Relaxed structures from a DFT study of Ga on Ge's site at the Lomer edge dislocation in Ge (Fd-3m)

They can include metastable forms and reference structures, such as a clean host or a free molecule. Learned potentials proposed many of the starting structures, and made any amorphous part.

The defect in the dipole's cell (GaGe559, charge -1), relaxed in r2SCAN:
560
Lattice="19.962 -20.1924 -2.0262 19.9653 20.1924 1.9898 0 0 16.0607" pbc="T T T"
Ge 20.044 -18.037 -0.018
Ge 18.164 -16.554 -0.018
Ge 22.149 -16.592 -0.021
Ge 20.487 -12.273 -0.019
Ge 24.5 -12.271 -0.024
Ge 16.585 -12.212 -0.014
Ge 12.658 -12.086 -0.012
Ge 10.644 -10.764 -0.01
Ge 14.661 -10.764 -0.013
Ge 18.557 -10.794 -0.016
Ge 22.496 -10.822 -0.022
Ge 26.568 -10.845 -0.025
Ge 8.648 -6.773 -0.008
Ge 12.643 -6.771 -0.012
Ge 16.519 -6.607 -0.014
Ge 20.396 -6.49 -0.02
Ge 24.427 -6.458 -0.03
Ge 28.559 -6.295 -0.025
Ge 32.657 -6.307 -0.034
Ge 10.644 -5.475 -0.01
Ge 6.783 -5.265 -0.008
Ge 14.507 -5.265 -0.012
Ge 18.356 -5.057 -0.017
Ge 22.337 -5.034 -0.018
Ge 26.388 -4.957 -0.01
Ge 34.816 -4.955 -0.03
Ge 30.621 -4.766 -0.005
Ge 9.399 -1.31 -0.009
Ge 11.892 -1.311 -0.01
Ge 5.636 -0.822 -0.004
Ge 15.656 -0.82 -0.015
Ge 1.603 -0.746 -0.002
Ge 19.692 -0.746 -0.016
Ge 23.742 -0.695 -0.012
Ge 37.488 -0.692 -0.035
Ge 27.828 -0.565 0.003
Ge 33.378 -0.559 -0.024
Ge 19.679 -19.445 1.989
Ge 22.332 -15.158 1.987
Ge 18.351 -15.135 1.99
Ge 20.39 -13.701 1.988
Ge 24.423 -13.738 1.984
Ge 16.514 -13.584 1.993
Ge 10.645 -9.427 1.997
Ge 14.662 -9.424 1.994
Ge 18.56 -9.398 1.992
Ge 22.5 -9.37 1.986
Ge 26.571 -9.339 1.982
Ge 30.607 -9.33 1.979
Ge 8.631 -8.104 1.999
Ge 12.657 -8.103 1.996
Ge 16.587 -7.979 1.993
Ge 20.488 -7.919 1.989
Ge 24.499 -7.918 1.984
Ge 28.583 -7.819 1.981
Ge 10.645 -4.173 1.998
Ge 6.871 -3.903 1.999
Ge 14.421 -3.903 1.996
Ge 18.173 -3.638 1.99
Ge 22.159 -3.593 1.987
Ge 26.303 -3.485 1.982
Ge 34.951 -3.487 1.976
Ge 30.587 -3.207 1.979
Ge 8.873 -2.598 1.998
Ge 12.417 -2.6 1.997
Ge 5.192 -2.219 2.003
Ge 16.098 -2.219 1.992
Ge 20.051 -2.157 1.99
Ge 24.091 -2.13 1.987
Ge 37.148 -2.113 1.972
Ga 28.257 -1.972 1.983
Ge 32.966 -1.992 1.976
Ge 8.274 1.972 2.001
Ge 13.018 1.971 1.994
Ge 4.104 2.112 2.005
Ge 17.189 2.113 1.991
Ge 21.213 2.154 1.988
Ge 25.163 2.207 1.985
Ge 36.056 2.217 1.974
Ge 28.838 2.595 1.98
Ge 32.375 2.594 1.979
Ge 10.645 3.24 1.998
Ge 6.302 3.496 2.001
Ge 14.989 3.495 1.995
Ge 19.106 3.599 1.991
Ge 23.093 3.636 1.988
Ge 26.835 3.9 1.982
Ge 34.376 3.901 1.978
Ge 30.605 4.172 1.979
Ge 8.62 7.83 1.999
Ge 12.672 7.829 1.996
Ge 16.755 7.921 1.993
Ge 20.767 7.921 1.988
Ge 24.668 7.981 1.984
Ge 28.598 8.103 1.981
Ge 10.646 9.338 1.998
Ge 14.685 9.345 1.995
Ge 18.756 9.371 1.992
Ge 22.696 9.401 1.985
Ge 26.593 9.426 1.983
Ge 24.737 13.584 1.983
Ge 16.828 13.742 1.993
Ge 20.86 13.702 1.989
Ge 22.9 15.135 1.987
Ge 18.92 15.16 1.99
Ge 20.045 -18.037 3.997
Ge 18.165 -16.553 3.997
Ge 22.15 -16.592 3.994
Ge 20.487 -12.273 3.996
Ge 24.5 -12.271 3.991
Ge 16.585 -12.212 4.001
Ge 12.658 -12.087 4.002
Ge 10.644 -10.764 4.005
Ge 14.661 -10.764 4.001
Ge 18.557 -10.794 3.999
Ge 22.496 -10.822 3.993
Ge 26.568 -10.845 3.989
Ge 8.648 -6.773 4.007
Ge 12.643 -6.771 4.003
Ge 16.52 -6.607 4.001
Ge 20.396 -6.49 3.996
Ge 24.427 -6.459 3.999
Ge 28.559 -6.295 3.986
Ge 32.657 -6.307 3.99
Ge 10.644 -5.475 4.005
Ge 6.784 -5.265 4.007
Ge 14.507 -5.265 4.003
Ge 18.356 -5.056 3.997
Ge 22.337 -5.034 3.993
Ge 26.387 -4.957 3.975
Ge 34.816 -4.956 3.981
Ge 30.62 -4.766 3.964
Ge 9.399 -1.31 4.005
Ge 11.892 -1.311 4.005
Ge 5.636 -0.822 4.011
Ge 15.656 -0.82 3.999
Ge 1.603 -0.746 4.013
Ge 19.692 -0.746 3.997
Ge 23.742 -0.695 3.986
Ge 37.488 -0.692 3.978
Ge 27.827 -0.565 3.964
Ge 33.378 -0.559 3.975
Ge 7.865 0.555 4.009
Ge 13.426 0.556 4.002
Ge 3.76 0.694 4.013
Ge 17.533 0.694 3.998
Ge 21.581 0.743 3.994
Ge 25.623 0.819 4.003
Ge 35.606 0.819 3.98
Ge 29.345 1.312 4.001
Ge 31.839 1.308 3.987
Ge 10.646 4.777 4.005
Ge 6.435 4.959 4.009
Ge 14.857 4.958 4.002
Ge 18.923 5.035 3.997
Ge 22.902 5.057 3.993
Ge 26.747 5.264 3.988
Ge 34.468 5.264 3.984
Ge 30.611 5.476 3.986
Ge 8.593 6.31 4.007
Ge 12.698 6.309 4.004
Ge 16.83 6.453 4.001
Ge 20.864 6.493 3.996
Ge 24.737 6.609 3.991
Ge 28.611 6.772 3.989
Ge 32.606 6.775 3.985
Ge 18.755 10.824 3.999
Ge 22.695 10.796 3.993
Ge 26.593 10.766 3.991
Ge 14.684 10.851 4.003
Ge 24.669 12.213 3.991
Ge 16.753 12.275 4.001
Ge 20.766 12.274 3.996
Ge 12.672 12.37 4.004
Ge 19.103 16.596 3.998
Ge 23.084 16.553 3.995
Ge 21.207 18.037 3.995
Ge 19.68 -19.445 6.004
Ge 22.333 -15.158 6.002
Ge 18.352 -15.135 6.005
Ge 20.39 -13.701 6.003
Ge 24.423 -13.738 5.999
Ge 16.515 -13.583 6.009
Ge 10.645 -9.427 6.012
Ge 14.663 -9.423 6.008
Ge 18.559 -9.399 6.007
Ge 22.497 -9.374 6.004
Ge 26.571 -9.341 5.997
Ge 30.608 -9.332 5.994
Ge 8.632 -8.103 6.014
Ge 12.657 -8.102 6.011
Ge 16.587 -7.978 6.008
Ge 20.488 -7.92 6.004
Ge 24.496 -7.925 6.002
Ge 28.583 -7.82 5.99
Ge 10.645 -4.173 6.013
Ge 6.871 -3.903 6.014
Ge 14.422 -3.903 6.011
Ge 18.175 -3.639 6.005
Ge 22.16 -3.598 6
Ge 26.279 -3.493 5.988
Ge 34.944 -3.492 5.989
Ge 30.596 -3.238 5.984
Ge 8.873 -2.598 6.013
Ge 12.418 -2.6 6.012
Ge 5.192 -2.219 6.018
Ge 16.1 -2.218 6.007
Ge 20.053 -2.155 6.004
Ge 24.077 -2.111 5.997
Ge 37.144 -2.111 5.986
Ge 32.968 -1.97 5.987
Ge 28.232 -1.942 5.99
Ge 8.274 1.972 6.016
Ge 13.017 1.971 6.009
Ge 4.104 2.112 6.02
Ge 17.189 2.113 6.005
Ge 21.211 2.154 6
Ge 25.153 2.221 5.997
Ge 36.057 2.218 5.987
Ge 28.84 2.616 5.996
Ge 32.378 2.597 5.991
Ge 10.645 3.24 6.013
Ge 6.302 3.496 6.016
Ge 14.988 3.495 6.01
Ge 19.105 3.6 6.005
Ge 23.085 3.644 6.005
Ge 26.831 3.908 5.999
Ge 34.379 3.903 5.993
Ge 30.614 4.183 5.999
Ge 8.62 7.83 6.014
Ge 12.672 7.829 6.012
Ge 16.754 7.921 6.008
Ge 20.767 7.921 6.003
Ge 24.668 7.981 5.998
Ge 28.597 8.103 5.996
Ge 10.646 9.338 6.012
Ge 14.685 9.345 6.01
Ge 18.756 9.371 6.006
Ge 22.696 9.401 6
Ge 26.593 9.426 5.998
Ge 24.737 13.585 5.999
Ge 16.827 13.743 6.009
Ge 20.86 13.702 6.004
Ge 22.9 15.135 6.001
Ge 18.92 15.16 6.004
Ge 20.044 -18.037 8.012
Ge 18.165 -16.552 8.012
Ge 22.15 -16.592 8.009
Ge 20.486 -12.275 8.013
Ge 24.5 -12.271 8.007
Ge 16.585 -12.212 8.016
Ge 12.661 -12.082 8.018
Ge 10.645 -10.763 8.02
Ge 14.664 -10.761 8.017
Ge 18.558 -10.794 8.015
Ge 22.495 -10.825 8.01
Ge 26.569 -10.846 8.004
Ge 8.648 -6.773 8.022
Ge 12.643 -6.772 8.018
Ge 16.52 -6.608 8.017
Ge 20.396 -6.491 8.011
Ge 24.429 -6.452 8.006
Ge 28.557 -6.305 8.002
Ge 32.657 -6.306 7.999
Ge 10.644 -5.475 8.02
Ge 6.783 -5.265 8.022
Ge 14.507 -5.265 8.018
Ge 18.356 -5.057 8.013
Ge 22.337 -5.033 8.009
Ge 26.399 -4.951 8
Ge 34.815 -4.955 7.997
Ge 30.606 -4.77 7.996
Ge 9.399 -1.31 8.021
Ge 11.892 -1.311 8.02
Ge 5.636 -0.822 8.026
Ge 15.656 -0.821 8.015
Ge 1.603 -0.746 8.028
Ge 19.69 -0.746 8.012
Ge 23.731 -0.696 8.006
Ge 37.489 -0.692 7.994
Ge 27.83 -0.557 8.008
Ge 33.382 -0.555 7.995
Ge 7.865 0.555 8.024
Ge 13.426 0.556 8.017
Ge 3.76 0.694 8.028
Ge 17.532 0.695 8.013
Ge 21.574 0.748 8.009
Ge 25.603 0.826 8.007
Ge 35.611 0.822 7.996
Ge 29.356 1.318 8.001
Ge 31.849 1.314 8.001
Ge 10.646 4.777 8.021
Ge 6.435 4.959 8.024
Ge 14.857 4.958 8.017
Ge 18.922 5.035 8.013
Ge 22.899 5.061 8.01
Ge 26.746 5.269 8.005
Ge 34.469 5.266 8
Ge 30.614 5.482 8.005
Ge 8.593 6.31 8.022
Ge 12.697 6.309 8.019
Ge 16.83 6.453 8.016
Ge 20.861 6.495 8.013
Ge 24.735 6.613 8.007
Ge 28.612 6.774 8.005
Ge 32.609 6.779 8.002
Ge 14.685 10.848 8.02
Ge 18.755 10.824 8.014
Ge 22.695 10.796 8.008
Ge 26.593 10.767 8.006
Ge 24.669 12.213 8.006
Ge 16.754 12.274 8.015
Ge 20.766 12.274 8.011
Ge 12.674 12.365 8.018
Ge 19.099 16.594 8.013
Ge 23.083 16.552 8.01
Ge 21.205 18.038 8.01
Ge 19.68 -19.445 10.02
Ge 22.332 -15.158 10.017
Ge 18.351 -15.136 10.021
Ge 20.389 -13.703 10.019
Ge 24.423 -13.739 10.014
Ge 16.515 -13.583 10.024
Ge 10.645 -9.427 10.028
Ge 14.663 -9.423 10.026
Ge 18.56 -9.399 10.023
Ge 22.5 -9.369 10.016
Ge 26.571 -9.342 10.013
Ge 30.607 -9.333 10.01
Ge 8.632 -8.104 10.03
Ge 12.657 -8.102 10.026
Ge 16.588 -7.978 10.024
Ge 20.488 -7.919 10.02
Ge 24.5 -7.917 10.014
Ge 28.582 -7.822 10.011
Ge 10.645 -4.173 10.028
Ge 6.871 -3.903 10.03
Ge 14.422 -3.903 10.026
Ge 18.175 -3.639 10.021
Ge 22.159 -3.6 10.017
Ge 26.273 -3.494 10.013
Ge 34.945 -3.493 10.006
Ge 30.605 -3.24 10.01
Ge 8.873 -2.598 10.028
Ge 12.418 -2.6 10.028
Ge 5.192 -2.219 10.033
Ge 16.1 -2.218 10.023
Ge 20.052 -2.154 10.021
Ge 24.073 -2.109 10.017
Ge 37.144 -2.11 10.002
Ge 28.239 -1.962 10.014
Ge 32.973 -1.968 10.006
Ge 8.274 1.971 10.031
Ge 13.017 1.971 10.025
Ge 4.104 2.112 10.035
Ge 17.188 2.113 10.021
Ge 21.21 2.155 10.018
Ge 25.157 2.219 10.016
Ge 36.057 2.219 10.004
Ge 28.837 2.605 10.01
Ge 32.379 2.599 10.01
Ge 10.645 3.24 10.028
Ge 6.302 3.496 10.031
Ge 14.988 3.495 10.025
Ge 19.104 3.601 10.021
Ge 23.085 3.643 10.018
Ge 26.833 3.907 10.012
Ge 34.38 3.905 10.008
Ge 30.61 4.178 10.01
Ge 8.62 7.829 10.03
Ge 12.672 7.828 10.027
Ge 16.755 7.92 10.024
Ge 20.765 7.923 10.019
Ge 24.667 7.984 10.014
Ge 28.598 8.105 10.012
Ge 10.645 9.337 10.028
Ge 14.686 9.344 10.026
Ge 18.755 9.372 10.022
Ge 22.695 9.402 10.016
Ge 26.593 9.427 10.013
Ge 24.737 13.585 10.014
Ge 16.827 13.742 10.023
Ge 20.86 13.702 10.019
Ge 22.899 15.135 10.017
Ge 18.918 15.16 10.02
Ge 20.044 -18.037 12.028
Ge 18.165 -16.553 12.028
Ge 22.15 -16.592 12.025
Ge 20.486 -12.275 12.026
Ge 24.5 -12.271 12.022
Ge 16.585 -12.212 12.032
Ge 12.658 -12.087 12.034
Ge 10.644 -10.764 12.036
Ge 14.661 -10.764 12.032
Ge 18.557 -10.794 12.03
Ge 22.495 -10.825 12.022
Ge 26.569 -10.846 12.021
Ge 8.648 -6.773 12.038
Ge 12.643 -6.771 12.034
Ge 16.52 -6.607 12.032
Ge 20.396 -6.491 12.027
Ge 24.429 -6.451 12.023
Ge 28.557 -6.305 12.02
Ge 32.657 -6.306 12.017
Ge 10.644 -5.475 12.036
Ge 6.783 -5.265 12.038
Ge 14.507 -5.265 12.034
Ge 18.357 -5.056 12.029
Ge 22.337 -5.033 12.027
Ge 26.399 -4.951 12.026
Ge 34.815 -4.955 12.015
Ge 30.607 -4.77 12.023
Ge 9.399 -1.31 12.036
Ge 11.892 -1.311 12.035
Ge 5.636 -0.822 12.041
Ge 15.656 -0.821 12.03
Ge 1.603 -0.746 12.043
Ge 19.69 -0.746 12.029
Ge 23.731 -0.696 12.029
Ge 37.488 -0.692 12.01
Ge 27.83 -0.557 12.019
Ge 33.382 -0.555 12.017
Ge 7.864 0.555 12.039
Ge 13.426 0.556 12.032
Ge 3.759 0.694 12.043
Ge 17.532 0.695 12.029
Ge 21.574 0.748 12.027
Ge 25.603 0.826 12.025
Ge 35.611 0.822 12.012
Ge 29.356 1.318 12.019
Ge 31.849 1.314 12.018
Ge 10.646 4.776 12.036
Ge 6.435 4.958 12.039
Ge 14.857 4.958 12.033
Ge 18.923 5.034 12.029
Ge 22.899 5.061 12.025
Ge 26.746 5.269 12.019
Ge 34.469 5.266 12.016
Ge 30.614 5.482 12.014
Ge 8.593 6.309 12.037
Ge 12.697 6.308 12.034
Ge 16.831 6.452 12.031
Ge 20.861 6.495 12.026
Ge 24.735 6.612 12.021
Ge 28.612 6.774 12.019
Ge 32.609 6.779 12.014
Ge 14.684 10.85 12.033
Ge 18.755 10.824 12.03
Ge 22.695 10.796 12.024
Ge 26.593 10.767 12.021
Ge 24.668 12.214 12.022
Ge 16.753 12.274 12.031
Ge 20.765 12.274 12.026
Ge 12.671 12.369 12.034
Ge 19.099 16.594 12.028
Ge 23.083 16.552 12.025
Ge 21.205 18.038 12.025
Ge 19.679 -19.445 14.035
Ge 22.332 -15.158 14.033
Ge 18.351 -15.135 14.036
Ge 20.39 -13.701 14.034
Ge 24.423 -13.738 14.029
Ge 16.514 -13.584 14.04
Ge 10.645 -9.428 14.043
Ge 14.662 -9.424 14.04
Ge 18.559 -9.399 14.037
Ge 22.497 -9.373 14.028
Ge 26.571 -9.341 14.028
Ge 30.608 -9.332 14.025
Ge 8.632 -8.104 14.045
Ge 12.657 -8.103 14.041
Ge 16.587 -7.979 14.039
Ge 20.488 -7.92 14.035
Ge 24.496 -7.924 14.027
Ge 28.583 -7.82 14.032
Ge 10.645 -4.173 14.043
Ge 6.871 -3.903 14.045
Ge 14.422 -3.903 14.041
Ge 18.175 -3.639 14.036
Ge 22.16 -3.598 14.035
Ge 26.279 -3.493 14.038
Ge 34.944 -3.492 14.024
Ge 30.596 -3.238 14.035
Ge 8.873 -2.598 14.044
Ge 12.418 -2.6 14.043
Ge 5.192 -2.219 14.049
Ge 16.1 -2.218 14.038
Ge 20.053 -2.154 14.037
Ge 24.077 -2.111 14.038
Ge 37.144 -2.111 14.018
Ge 32.968 -1.97 14.025
Ge 28.232 -1.942 14.037
Ge 8.274 1.971 14.047
Ge 13.017 1.971 14.04
Ge 17.189 2.113 14.037
Ge 21.211 2.154 14.036
Ge 25.153 2.22 14.035
Ge 36.057 2.217 14.022
Ge 28.84 2.617 14.024
Ge 32.378 2.597 14.028
Ge 10.645 3.24 14.044
Ge 6.302 3.496 14.047
Ge 14.989 3.495 14.04
Ge 19.105 3.6 14.037
Ge 23.085 3.644 14.031
Ge 26.831 3.908 14.025
Ge 34.379 3.903 14.023
Ge 30.614 4.183 14.02
Ge 8.62 7.828 14.045
Ge 12.672 7.828 14.042
Ge 16.755 7.92 14.038
Ge 20.767 7.921 14.034
Ge 24.668 7.981 14.03
Ge 28.597 8.103 14.028
Ge 10.645 9.337 14.044
Ge 14.686 9.344 14.04
Ge 18.756 9.371 14.037
Ge 22.696 9.401 14.031
Ge 26.593 9.426 14.029
Ge 24.737 13.585 14.029
Ge 16.827 13.742 14.039
Ge 20.859 13.702 14.035
Ge 22.899 15.135 14.032
Ge 18.918 15.16 14.036
Ge 4.104 2.112 14.051
Ge 13.426 0.556 16.047
Ge 17.533 0.694 16.044
Ge 21.581 0.744 16.042
Ge 25.623 0.819 16.029
Ge 35.606 0.818 16.028
Ge 29.345 1.312 16.019
Ge 31.839 1.308 16.032
Ge 14.857 4.958 16.048
Ge 18.923 5.034 16.044
Ge 22.902 5.057 16.042
Ge 26.747 5.264 16.037
Ge 34.468 5.264 16.032
Ge 30.611 5.476 16.033
Ge 12.698 6.309 16.05
Ge 16.83 6.453 16.047
Ge 20.864 6.493 16.043
Ge 24.737 6.609 16.037
Ge 28.611 6.771 16.035
Ge 32.606 6.775 16.031
Ge 14.686 10.848 16.047
Ge 18.755 10.824 16.045
Ge 22.695 10.795 16.038
Ge 26.593 10.766 16.036
Ge 24.669 12.213 16.037
Ge 16.754 12.274 16.047
Ge 20.766 12.274 16.041
Ge 19.099 16.595 16.044
Ge 23.083 16.553 16.041
Ge 21.205 18.038 16.041
Ge 7.865 0.555 16.054
Ge 3.76 0.694 16.058
Ge 10.646 4.777 16.051
Ge 6.435 4.959 16.055
Ge 8.593 6.31 16.052
Ge 12.674 12.365 16.05
